Relaxed structures from a DFT study of N at the Σ5 (001) twist grain boundary in fcc Rh

They can include metastable forms and reference structures, such as a clean host or a free molecule. Learned potentials proposed many of the starting structures, and made any amorphous part.

A periodic cell (NRh150), relaxed in r2SCAN with the first 20 atoms held:
151
Lattice="6.0093 6.0093 0 -6.0093 6.0093 0 -1.7949 2.9904 29.013" pbc="T T T"
Rh 1.199 3.612 0.053
Rh 1.199 9.621 0.053
Rh -1.803 6.61 1.849
Rh 4.206 6.611 1.849
Rh 0.623 1.818 2.097
Rh -0.586 4.186 2.097
Rh -4.228 5.393 2.096
Rh 1.781 5.392 2.096
Rh 0.623 7.827 2.097
Rh -3.02 9.035 2.098
Rh 2.989 9.035 2.098
Rh -0.586 10.195 2.097
Rh -1.814 4.178 28.816
Rh -4.18 5.386 28.814
Rh -3.021 7.82 28.818
Rh 2.988 7.82 28.818
Rh -5.389 9.029 28.817
Rh 0.62 9.029 28.817
Rh -1.814 10.187 28.816
Rh -4.18 11.394 28.814
Rh -1.203 2.39 3.907
Rh 1.206 3.606 3.948
Rh -2.396 4.821 3.911
Rh 3.612 4.822 3.909
Rh -0.008 6.012 3.911
Rh -3.591 7.206 3.909
Rh 2.418 7.207 3.91
Rh -1.202 8.4 3.907
Rh 1.207 9.615 3.947
Rh -0.009 12.021 3.912
Rh 0.604 1.795 5.814
Rh -0.604 4.209 5.817
Rh -4.196 5.416 5.821
Rh 1.812 5.415 5.822
Rh -1.794 6.611 5.817
Rh 4.212 6.607 5.817
Rh 0.61 7.805 5.819
Rh -2.991 9.01 5.816
Rh 3.022 9.011 5.822
Rh -0.6 10.216 5.815
Rh -1.183 2.403 7.716
Rh 1.206 3.606 7.713
Rh -2.401 4.805 7.712
Rh 0.01 6.01 7.714
Rh -3.591 7.219 7.711
Rh 2.423 7.216 7.717
Rh -1.185 8.413 7.708
Rh 1.206 9.617 7.719
Rh -2.399 10.806 7.71
Rh 0.008 12.016 7.713
Rh -0.588 4.208 9.609
Rh -4.19 5.428 9.607
Rh 1.824 5.401 9.605
Rh -1.797 6.608 9.609
Rh 4.22 6.595 9.609
Rh -5.392 7.806 9.607
Rh 0.62 7.812 9.612
Rh -2.995 9.01 9.615
Rh 3.009 9.024 9.612
Rh -0.58 10.224 9.612
Rh -1.185 2.389 11.48
Rh 1.234 3.588 11.507
Rh -2.406 4.814 11.514
Rh 0.026 5.993 11.455
Rh 2.43 7.208 11.489
Rh -1.197 8.424 11.479
Rh 1.22 9.647 11.51
Rh -2.403 10.819 11.526
Rh 0.029 12.016 11.532
Rh -3.574 7.184 11.553
Rh -0.621 4.108 13.302
Rh 0.624 7.925 13.313
Rh 3.025 8.999 13.342
Rh -1.674 6.583 13.422
Rh 4.227 6.628 13.36
Rh -5.402 7.816 13.353
Rh -2.975 8.988 13.364
Rh -0.613 10.222 13.354
Rh -4.166 5.413 13.615
Rh 1.807 5.391 13.554
N 0.188 6.225 14.326
Rh -1.22 2.389 15.408
Rh -1.257 8.459 15.45
Rh -0.062 4.772 15.676
Rh -2.483 5.994 15.705
Rh -4.812 7.195 15.667
Rh 1.214 7.247 15.7
Rh -3.638 9.617 15.678
Rh 2.368 9.621 15.665
Rh 0.009 10.836 15.669
Rh -2.415 11.986 15.67
Rh -1.82 4.179 17.509
Rh -4.234 5.401 17.54
Rh 1.793 5.398 17.541
Rh -0.644 6.625 17.519
Rh -3.025 7.817 17.505
Rh 3.009 7.812 17.506
Rh -5.44 8.998 17.504
Rh 0.577 9.012 17.512
Rh -1.814 10.201 17.497
Rh -0.623 12.63 17.491
Rh -1.201 2.399 19.421
Rh -0.021 4.802 19.406
Rh -2.414 6.005 19.409
Rh -4.822 7.199 19.423
Rh 1.187 7.211 19.406
Rh -1.216 8.41 19.411
Rh -3.621 9.601 19.405
Rh 2.394 9.599 19.41
Rh -0.026 10.809 19.409
Rh -2.412 12.018 19.401
Rh -1.816 4.2 21.305
Rh -4.217 5.401 21.306
Rh 1.793 5.405 21.306
Rh -0.604 6.604 21.308
Rh -3.012 7.8 21.305
Rh 2.996 7.801 21.302
Rh -5.417 9.012 21.303
Rh 0.587 9.013 21.304
Rh -1.821 10.209 21.302
Rh -0.609 12.611 21.31
Rh 0 4.801 23.202
Rh -2.408 5.996 23.203
Rh -4.814 7.211 23.203
Rh 1.195 7.212 23.202
Rh -7.225 8.406 23.198
Rh -1.216 8.405 23.199
Rh -3.613 9.608 23.198
Rh 2.395 9.61 23.197
Rh -0.003 10.809 23.203
Rh -2.41 12.007 23.203
Rh -1.797 4.2 25.095
Rh -4.212 5.409 25.095
Rh -0.605 6.604 25.093
Rh -3.006 7.798 25.093
Rh 3.003 7.798 25.095
Rh -5.42 9.005 25.095
Rh 0.59 9.005 25.096
Rh -1.797 10.21 25.097
Rh -4.212 11.419 25.096
Rh -0.606 12.613 25.092
Rh -0.003 4.815 27.005
Rh -2.391 6.007 27.003
Rh -4.821 7.2 27.004
Rh 1.188 7.2 27.004
Rh -7.207 8.392 27.005
Rh -1.198 8.392 27.005
Rh -3.605 9.607 26.966
Rh 2.405 9.607 26.966
Rh -0.003 10.824 27.005
Rh -2.39 12.016 27.003

A periodic cell (NRh150), relaxed in r2SCAN with the first 20 atoms held:
151
Lattice="6.0093 6.0093 0 -6.0093 6.0093 0 -1.7949 2.9904 29.013" pbc="T T T"
Rh 1.199 3.612 0.053
Rh 1.199 9.621 0.053
Rh -1.803 6.61 1.849
Rh 4.206 6.611 1.849
Rh 0.623 1.818 2.097
Rh -0.586 4.186 2.097
Rh -4.228 5.393 2.096
Rh 1.781 5.392 2.096
Rh 0.623 7.827 2.097
Rh -3.02 9.035 2.098
Rh 2.989 9.035 2.098
Rh -0.586 10.195 2.097
Rh -1.814 4.178 28.816
Rh -4.18 5.386 28.814
Rh -3.021 7.82 28.818
Rh 2.988 7.82 28.818
Rh -5.389 9.029 28.817
Rh 0.62 9.029 28.817
Rh -1.814 10.187 28.816
Rh -4.18 11.394 28.814
Rh -1.206 2.387 3.907
Rh 1.203 3.602 3.949
Rh -2.399 4.818 3.911
Rh 3.61 4.818 3.91
Rh -0.013 6.008 3.909
Rh -3.594 7.202 3.91
Rh 2.415 7.202 3.91
Rh -1.206 8.396 3.907
Rh 1.203 9.613 3.946
Rh -0.013 12.019 3.91
Rh 0.602 1.79 5.817
Rh -0.609 4.199 5.821
Rh -4.204 5.41 5.821
Rh 1.806 5.408 5.821
Rh -1.801 6.599 5.819
Rh 4.208 6.606 5.815
Rh 0.599 7.796 5.815
Rh -2.995 9.004 5.816
Rh 3.01 9.006 5.816
Rh -0.609 10.211 5.816
Rh -1.195 2.392 7.716
Rh 1.199 3.597 7.716
Rh -2.41 4.79 7.716
Rh 0.002 5.999 7.716
Rh -3.599 7.207 7.714
Rh 2.409 7.209 7.713
Rh -1.195 8.402 7.708
Rh 1.192 9.605 7.713
Rh -2.406 10.804 7.71
Rh 0 12.008 7.71
Rh -0.592 4.203 9.612
Rh -4.215 5.389 9.606
Rh 1.823 5.393 9.606
Rh -1.803 6.592 9.606
Rh 4.201 6.595 9.602
Rh -5.406 7.799 9.608
Rh 0.609 7.792 9.611
Rh -3.006 9.009 9.615
Rh 2.99 9.002 9.614
Rh -0.606 10.208 9.615
Rh -1.216 2.386 11.48
Rh 1.209 3.61 11.516
Rh -2.402 4.783 11.489
Rh 0.032 5.994 11.505
Rh -3.621 7.184 11.454
Rh 2.401 7.182 11.53
Rh -1.191 8.407 11.479
Rh 1.204 9.617 11.528
Rh -0.016 11.991 11.505
Rh -2.426 10.788 11.553
Rh -0.612 4.189 13.341
Rh -1.684 6.587 13.318
Rh -5.505 7.836 13.302
Rh 4.209 6.605 13.352
Rh 0.608 7.828 13.352
Rh -3.03 8.886 13.419
Rh 3.025 8.991 13.359
Rh -0.625 10.19 13.366
Rh -4.222 5.406 13.553
Rh 1.81 5.371 13.614
N -3.377 7.018 14.326
Rh -1.205 2.421 15.403
Rh -1.142 8.464 15.446
Rh 0.02 4.84 15.666
Rh -2.357 5.994 15.704
Rh 1.236 7.199 15.662
Rh -4.829 7.269 15.673
Rh 2.384 9.626 15.67
Rh -3.609 9.691 15.706
Rh 0.015 10.844 15.681
Rh -2.404 12.018 15.67
Rh -1.79 4.197 17.505
Rh -4.204 5.416 17.542
Rh 1.81 5.434 17.538
Rh -0.587 6.633 17.51
Rh 3.029 7.832 17.491
Rh -2.977 7.852 17.521
Rh -5.421 9.026 17.511
Rh 0.602 9.02 17.498
Rh -1.785 10.232 17.506
Rh -0.602 12.649 17.502
Rh -1.192 2.401 19.421
Rh -0.003 4.814 19.41
Rh -2.388 6.023 19.405
Rh -4.8 7.227 19.407
Rh 1.207 7.232 19.411
Rh -1.19 8.425 19.411
Rh -3.598 9.623 19.409
Rh 2.417 9.62 19.401
Rh -0.001 10.83 19.406
Rh -2.402 12.031 19.422
Rh -1.8 4.213 21.302
Rh -4.197 5.416 21.306
Rh 1.809 5.415 21.306
Rh -0.589 6.621 21.309
Rh -2.997 7.813 21.303
Rh 3.01 7.816 21.306
Rh -5.402 9.025 21.305
Rh 0.606 9.03 21.302
Rh -1.801 10.22 21.305
Rh -0.589 12.625 21.308
Rh 0.014 4.813 23.2
Rh -2.395 6.007 23.201
Rh -4.801 7.219 23.202
Rh 1.206 7.223 23.203
Rh -7.211 8.417 23.198
Rh -1.202 8.418 23.199
Rh -3.6 9.616 23.201
Rh 2.41 9.619 23.2
Rh 0.012 10.821 23.201
Rh -2.397 12.016 23.203
Rh -1.789 4.209 25.096
Rh -4.203 5.416 25.096
Rh -0.597 6.61 25.093
Rh -2.997 7.805 25.093
Rh 3.013 7.806 25.093
Rh -5.411 9.011 25.095
Rh 0.598 9.011 25.097
Rh -1.788 10.218 25.095
Rh -4.203 11.426 25.096
Rh -0.596 12.62 25.093
Rh 0.001 4.818 27.004
Rh -2.385 6.011 27.003
Rh -4.816 7.204 27.004
Rh 1.194 7.203 27.004
Rh -7.202 8.396 27.005
Rh -1.194 8.396 27.005
Rh -3.601 9.612 26.965
Rh 2.409 9.611 26.966
Rh 0.001 10.827 27.005
Rh -2.386 12.02 27.003

A periodic cell (NRh150), relaxed in r2SCAN with the first 20 atoms held:
151
Lattice="6.0093 6.0093 0 -6.0093 6.0093 0 -1.7949 2.9904 29.013" pbc="T T T"
Rh 1.199 3.612 0.053
Rh 1.199 9.621 0.053
Rh -1.803 6.61 1.849
Rh 4.206 6.611 1.849
Rh 0.623 1.818 2.097
Rh -0.586 4.186 2.097
Rh -4.228 5.393 2.096
Rh 1.781 5.392 2.096
Rh 0.623 7.827 2.097
Rh -3.02 9.035 2.098
Rh 2.989 9.035 2.098
Rh -0.586 10.195 2.097
Rh -1.814 4.178 28.816
Rh -4.18 5.386 28.814
Rh -3.021 7.82 28.818
Rh 2.988 7.82 28.818
Rh -5.389 9.029 28.817
Rh 0.62 9.029 28.817
Rh -1.814 10.187 28.816
Rh -4.18 11.394 28.814
Rh -1.211 2.393 3.908
Rh 1.198 3.609 3.947
Rh -2.404 4.824 3.909
Rh 3.605 4.825 3.909
Rh -0.018 6.014 3.91
Rh -3.599 7.208 3.91
Rh 2.41 7.208 3.911
Rh -1.21 8.403 3.907
Rh 1.199 9.618 3.948
Rh -0.017 12.024 3.909
Rh 0.59 1.798 5.815
Rh -0.618 4.213 5.819
Rh -4.21 5.42 5.82
Rh 1.795 5.421 5.82
Rh -1.81 6.617 5.816
Rh 4.198 6.612 5.817
Rh 0.592 7.811 5.817
Rh -3.008 9.018 5.814
Rh 3.005 9.016 5.817
Rh -0.617 10.222 5.819
Rh -1.207 2.411 7.709
Rh 1.183 3.612 7.715
Rh -2.424 4.811 7.714
Rh -0.014 6.015 7.71
Rh -3.614 7.225 7.714
Rh 2.399 7.223 7.713
Rh -1.211 8.421 7.712
Rh 1.183 9.626 7.714
Rh -2.423 10.817 7.712
Rh -0.013 12.027 7.715
Rh -0.618 4.219 9.611
Rh -4.217 5.426 9.611
Rh 1.78 5.412 9.608
Rh -1.825 6.623 9.599
Rh 4.193 6.611 9.607
Rh -5.419 7.814 9.618
Rh 0.585 7.824 9.604
Rh -3.042 9.026 9.611
Rh 2.983 9.033 9.611
Rh -0.615 10.236 9.614
Rh 2.381 7.215 11.425
Rh -1.208 2.423 11.479
Rh 1.189 3.626 11.531
Rh -2.442 4.819 11.524
Rh -0.034 6.003 11.494
Rh -3.633 7.204 11.535
Rh -1.224 8.42 11.474
Rh 1.176 9.666 11.501
Rh -2.422 10.817 11.505
Rh -0.018 12.039 11.537
Rh -1.809 6.626 13.346
Rh 0.494 7.853 13.347
Rh -0.651 4.206 13.364
Rh 4.204 6.637 13.383
Rh -5.441 7.844 13.367
Rh -2.992 8.991 13.35
Rh 2.995 9.024 13.365
Rh -0.644 10.228 13.358
Rh 1.767 5.336 13.594
Rh -4.219 5.406 13.616
N 2.268 7.218 14.004
Rh -1.147 2.398 15.442
Rh -1.202 8.4 15.429
Rh 0.023 4.789 15.688
Rh -2.386 5.97 15.659
Rh -4.762 7.17 15.655
Rh 1.304 7.18 15.694
Rh -3.609 9.601 15.675
Rh 2.428 9.639 15.71
Rh 0.055 10.801 15.674
Rh -2.329 11.935 15.726
Rh -1.768 4.188 17.509
Rh -4.175 5.397 17.537
Rh 1.827 5.383 17.544
Rh -0.59 6.603 17.493
Rh -2.966 7.794 17.487
Rh 3.069 7.806 17.521
Rh -5.392 8.985 17.502
Rh 0.614 8.981 17.507
Rh -1.766 10.165 17.505
Rh -0.563 12.607 17.508
Rh -1.17 2.386 19.416
Rh 0.015 4.793 19.409
Rh -2.388 5.992 19.427
Rh -4.786 7.199 19.411
Rh 1.221 7.196 19.408
Rh -1.179 8.386 19.409
Rh -3.58 9.585 19.407
Rh 2.429 9.587 19.41
Rh 0.017 10.793 19.408
Rh -2.372 12 19.408
Rh -1.788 4.186 21.306
Rh -4.188 5.39 21.305
Rh 1.824 5.391 21.306
Rh -0.576 6.591 21.31
Rh -2.983 7.791 21.309
Rh 3.023 7.788 21.304
Rh -5.388 9.005 21.305
Rh 0.616 8.999 21.304
Rh -1.789 10.198 21.302
Rh -0.577 12.603 21.308
Rh 0.022 4.792 23.204
Rh -2.387 5.988 23.203
Rh -4.794 7.203 23.203
Rh 1.217 7.201 23.203
Rh -7.203 8.397 23.198
Rh -1.192 8.398 23.199
Rh -3.589 9.6 23.201
Rh 2.417 9.597 23.2
Rh 0.023 10.803 23.2
Rh -2.386 11.998 23.202
Rh -1.782 4.195 25.096
Rh -4.197 5.404 25.095
Rh -0.59 6.598 25.093
Rh -2.991 7.793 25.093
Rh 3.018 7.792 25.094
Rh -5.405 8.999 25.096
Rh 0.604 8.999 25.095
Rh -1.783 10.205 25.097
Rh -4.196 11.413 25.097
Rh -0.59 12.606 25.093
Rh 0.004 4.811 27.005
Rh -2.383 6.004 27.003
Rh -4.813 7.197 27.004
Rh 1.196 7.197 27.004
Rh -7.2 8.389 27.005
Rh -1.19 8.389 27.005
Rh -3.598 9.605 26.966
Rh 2.411 9.605 26.966
Rh 0.004 10.82 27.004
Rh -2.382 12.014 27.004

A periodic cell (NRh150), relaxed in r2SCAN with the first 20 atoms held:
151
Lattice="6.0093 6.0093 0 -6.0093 6.0093 0 -1.7949 2.9904 29.013" pbc="T T T"
Rh 1.199 3.612 0.053
Rh 1.199 9.621 0.053
Rh -1.803 6.61 1.849
Rh 4.206 6.611 1.849
Rh 0.623 1.818 2.097
Rh -0.586 4.186 2.097
Rh -4.228 5.393 2.096
Rh 1.781 5.392 2.096
Rh 0.623 7.827 2.097
Rh -3.02 9.035 2.098
Rh 2.989 9.035 2.098
Rh -0.586 10.195 2.097
Rh -1.814 4.178 28.816
Rh -4.18 5.386 28.814
Rh -3.021 7.82 28.818
Rh 2.988 7.82 28.818
Rh -5.389 9.029 28.817
Rh 0.62 9.029 28.817
Rh -1.814 10.187 28.816
Rh -4.18 11.394 28.814
Rh -1.209 2.388 3.906
Rh 1.201 3.604 3.947
Rh -2.403 4.82 3.909
Rh 3.606 4.82 3.909
Rh -0.015 6.01 3.909
Rh -3.598 7.204 3.909
Rh 2.412 7.204 3.91
Rh -1.209 8.397 3.907
Rh 1.2 9.614 3.946
Rh -0.016 12.02 3.91
Rh 0.594 1.791 5.816
Rh -0.614 4.205 5.816
Rh -4.21 5.412 5.82
Rh 1.8 5.412 5.821
Rh -1.808 6.605 5.816
Rh 4.201 6.606 5.815
Rh 0.595 7.8 5.814
Rh -3.003 9.007 5.815
Rh 3.007 9.009 5.815
Rh -0.615 10.214 5.814
Rh -1.204 2.399 7.709
Rh 1.187 3.6 7.715
Rh -2.418 4.797 7.711
Rh -0.006 6.004 7.711
Rh -3.608 7.21 7.712
Rh 2.403 7.212 7.71
Rh -1.204 8.406 7.706
Rh 1.187 9.611 7.711
Rh -2.42 10.805 7.71
Rh -0.01 12.013 7.71
Rh -0.612 4.208 9.609
Rh -4.218 5.398 9.607
Rh 1.792 5.404 9.607
Rh -1.815 6.597 9.603
Rh 4.191 6.593 9.599
Rh -5.413 7.802 9.607
Rh 0.595 7.805 9.607
Rh -3.019 9.007 9.606
Rh 2.981 9.009 9.606
Rh -0.611 10.212 9.605
Rh -1.231 2.388 11.465
Rh 1.2 3.611 11.507
Rh -2.437 4.81 11.511
Rh 0.001 6.007 11.513
Rh -3.618 7.184 11.509
Rh 2.382 7.192 11.515
Rh -1.21 8.404 11.486
Rh 1.19 9.618 11.526
Rh -2.422 10.812 11.514
Rh -0.008 11.995 11.504
Rh -0.645 4.193 13.279
Rh 4.205 6.604 13.331
Rh -5.442 7.806 13.27
Rh -2.997 8.981 13.314
Rh 2.996 8.992 13.335
Rh -1.793 6.615 13.35
Rh 0.573 7.828 13.352
Rh -0.631 10.198 13.356
Rh -4.217 5.4 13.593
Rh 1.796 5.411 13.561
Rh -1.266 2.39 15.334
Rh -1.19 8.398 15.394
Rh 0.005 4.923 15.583
Rh -4.759 7.137 15.61
Rh -3.542 9.648 15.634
Rh -2.404 5.996 15.674
Rh 1.265 7.216 15.65
N -5.437 9.021 15.693
Rh 2.396 9.651 15.661
Rh 0.016 10.826 15.661
Rh -2.398 11.999 15.659
Rh -1.807 4.216 17.514
Rh -4.203 5.417 17.526
Rh 1.835 5.443 17.547
Rh -0.574 6.626 17.489
Rh -2.944 7.806 17.521
Rh 3.04 7.827 17.492
Rh 0.608 9.01 17.483
Rh -1.786 10.197 17.497
Rh -0.603 12.598 17.517
Rh -5.406 9.012 17.623
Rh -1.203 2.398 19.419
Rh 0.006 4.822 19.413
Rh -2.379 6.013 19.408
Rh -4.786 7.199 19.423
Rh 1.212 7.224 19.408
Rh -1.177 8.418 19.413
Rh -3.567 9.613 19.416
Rh 2.417 9.605 19.405
Rh 0.014 10.809 19.413
Rh -2.381 12.023 19.414
Rh -1.797 4.207 21.307
Rh -4.193 5.409 21.306
Rh 1.819 5.411 21.311
Rh -0.578 6.609 21.309
Rh -2.985 7.803 21.31
Rh 3.018 7.806 21.305
Rh -5.394 9.019 21.303
Rh 0.615 9.018 21.305
Rh -1.792 10.214 21.309
Rh -0.584 12.617 21.315
Rh 0.016 4.805 23.203
Rh -2.391 6.001 23.203
Rh -4.795 7.216 23.204
Rh 1.212 7.215 23.206
Rh -7.205 8.41 23.2
Rh -1.196 8.412 23.202
Rh -3.594 9.613 23.201
Rh 2.416 9.61 23.203
Rh 0.019 10.815 23.206
Rh -2.391 12.011 23.205
Rh -1.784 4.203 25.097
Rh -4.198 5.413 25.099
Rh -0.593 6.606 25.096
Rh -2.993 7.802 25.095
Rh 3.017 7.8 25.097
Rh -5.407 9.008 25.097
Rh 0.603 9.008 25.096
Rh -1.785 10.214 25.099
Rh -4.2 11.422 25.098
Rh -0.592 12.616 25.095
Rh 0.002 4.816 27.006
Rh -2.383 6.009 27.004
Rh -4.814 7.202 27.004
Rh 1.195 7.202 27.005
Rh -7.2 8.393 27.007
Rh -1.191 8.394 27.006
Rh -3.6 9.609 26.967
Rh 2.411 9.609 26.967
Rh 0.004 10.826 27.005
Rh -2.384 12.018 27.004

A periodic cell (NRh150), relaxed in r2SCAN with the first 20 atoms held:
151
Lattice="6.0093 6.0093 0 -6.0093 6.0093 0 -1.7949 2.9904 29.013" pbc="T T T"
Rh 1.199 3.612 0.053
Rh 1.199 9.621 0.053
Rh -1.803 6.61 1.849
Rh 4.206 6.611 1.849
Rh 0.623 1.818 2.097
Rh -0.586 4.186 2.097
Rh -4.228 5.393 2.096
Rh 1.781 5.392 2.096
Rh 0.623 7.827 2.097
Rh -3.02 9.035 2.098
Rh 2.989 9.035 2.098
Rh -0.586 10.195 2.097
Rh -1.814 4.178 28.816
Rh -4.18 5.386 28.814
Rh -3.021 7.82 28.818
Rh 2.988 7.82 28.818
Rh -5.389 9.029 28.817
Rh 0.62 9.029 28.817
Rh -1.814 10.187 28.816
Rh -4.18 11.394 28.814
Rh -1.203 2.393 3.907
Rh 1.206 3.609 3.947
Rh -2.398 4.824 3.909
Rh 3.612 4.824 3.91
Rh -0.011 6.014 3.909
Rh -3.592 7.208 3.909
Rh 2.418 7.208 3.909
Rh -1.204 8.402 3.907
Rh 1.206 9.617 3.947
Rh -0.009 12.023 3.91
Rh 0.606 1.8 5.815
Rh -0.604 4.213 5.814
Rh -4.199 5.42 5.82
Rh 1.812 5.42 5.82
Rh -1.797 6.614 5.817
Rh 4.213 6.614 5.815
Rh 0.605 7.807 5.816
Rh -2.991 9.016 5.815
Rh 3.017 9.016 5.814
Rh -0.603 10.221 5.814
Rh -1.188 2.411 7.705
Rh 1.204 3.614 7.714
Rh -2.405 4.808 7.71
Rh 0.007 6.015 7.711
Rh -3.592 7.224 7.713
Rh 2.419 7.222 7.709
Rh -1.188 8.418 7.709
Rh 1.203 9.621 7.713
Rh -2.401 10.818 7.71
Rh 0.009 12.026 7.71
Rh -0.59 4.221 9.608
Rh -4.197 5.416 9.607
Rh 1.813 5.421 9.607
Rh -1.794 6.61 9.604
Rh 4.215 6.616 9.6
Rh -5.395 7.82 9.607
Rh 0.624 7.819 9.606
Rh -3.001 9.026 9.607
Rh 3.01 9.023 9.607
Rh -0.587 10.235 9.604
Rh -1.197 2.413 11.486
Rh 1.214 3.633 11.512
Rh -2.404 4.814 11.512
Rh 0.035 6.011 11.51
Rh -3.604 7.206 11.505
Rh 2.416 7.208 11.523
Rh -1.175 8.428 11.464
Rh 1.224 9.635 11.517
Rh -2.394 10.845 11.504
Rh 0.019 12.028 11.515
Rh -1.76 6.627 13.278
Rh -5.416 7.849 13.317
Rh 0.612 7.836 13.336
Rh -2.97 9.022 13.268
Rh -0.601 10.222 13.331
Rh -0.614 4.205 13.35
Rh 4.235 6.63 13.356
Rh 3.033 9.001 13.35
Rh -4.2 5.405 13.559
Rh 1.814 5.415 13.594
Rh -1.134 8.41 15.334
Rh -1.208 2.402 15.394
Rh -2.401 5.874 15.579
Rh -4.865 7.16 15.631
Rh -3.649 9.67 15.611
Rh 0.009 4.803 15.675
Rh 1.215 7.158 15.658
N -2.971 7.783 15.696
Rh 2.347 9.591 15.653
Rh 0.003 10.819 15.66
Rh -2.412 11.99 15.659
Rh -1.823 4.172 17.489
Rh -4.231 5.356 17.547
Rh 1.806 5.382 17.526
Rh -0.59 6.583 17.512
Rh 3.005 7.797 17.482
Rh -5.461 9.002 17.521
Rh 0.573 8.98 17.493
Rh -1.795 10.219 17.517
Rh -0.612 12.619 17.497
Rh -3 7.796 17.624
Rh -1.217 2.381 19.413
Rh -0.019 4.787 19.408
Rh -2.403 5.979 19.414
Rh -4.839 7.194 19.419
Rh 1.196 7.202 19.406
Rh -1.19 8.4 19.419
Rh -3.619 9.609 19.422
Rh 2.401 9.583 19.406
Rh -0.016 10.797 19.414
Rh -2.411 12.011 19.413
Rh -1.818 4.191 21.305
Rh -4.215 5.39 21.311
Rh 1.797 5.392 21.306
Rh -0.599 6.593 21.312
Rh -3.011 7.79 21.303
Rh 2.997 7.79 21.305
Rh -5.421 9.005 21.31
Rh 0.595 9.002 21.305
Rh -1.811 10.202 21.31
Rh -0.603 12.605 21.314
Rh 0.002 4.794 23.203
Rh -2.405 5.99 23.203
Rh -4.812 7.202 23.204
Rh 1.197 7.205 23.205
Rh -7.222 8.398 23.202
Rh -1.213 8.399 23.2
Rh -3.611 9.599 23.201
Rh 2.401 9.601 23.203
Rh 0.002 10.802 23.205
Rh -2.409 11.998 23.206
Rh -1.795 4.196 25.098
Rh -4.209 5.405 25.098
Rh -0.603 6.599 25.095
Rh -3.004 7.793 25.095
Rh 3.005 7.793 25.095
Rh -5.418 8.999 25.097
Rh 0.591 9.001 25.099
Rh -1.796 10.205 25.097
Rh -4.211 11.413 25.098
Rh -0.603 12.607 25.096
Rh -0.002 4.811 27.005
Rh -2.389 6.004 27.004
Rh -4.819 7.197 27.005
Rh 1.189 7.197 27.005
Rh -7.206 8.389 27.006
Rh -1.197 8.39 27.007
Rh -3.604 9.605 26.967
Rh 2.406 9.605 26.967
Rh -0.002 10.821 27.005
Rh -2.39 12.013 27.004
